Relaxed point defects in LaPd (Cmcm)

Each is one defect in a periodic cell, named by the atoms that it adds and removes. Nearby atoms may have rearranged, and its site needn't be the most stable one. Unless it was free, the lattice is the bulk crystal's, which may come from another functional.

One interstitial H atom (HLa4Pd4), relaxed in r2SCAN with the lattice free:
9
Lattice="3.9676 0.0003 4.6393 -7.9354 0.0001 0.0001 -5.9514 -5.5975 0.0006" pbc="T T T"
H -7.952 -2.755 1.25
Pd -5.711 -1.003 1.25
Pd -2.224 -0.953 1.25
La -9.914 -4.128 1.25
La -5.956 -4.056 1.25
La -0.007 -1.593 3.361
Pd -3.969 -4.763 3.525
Pd -7.937 -4.763 3.615
La -3.975 -1.592 3.778
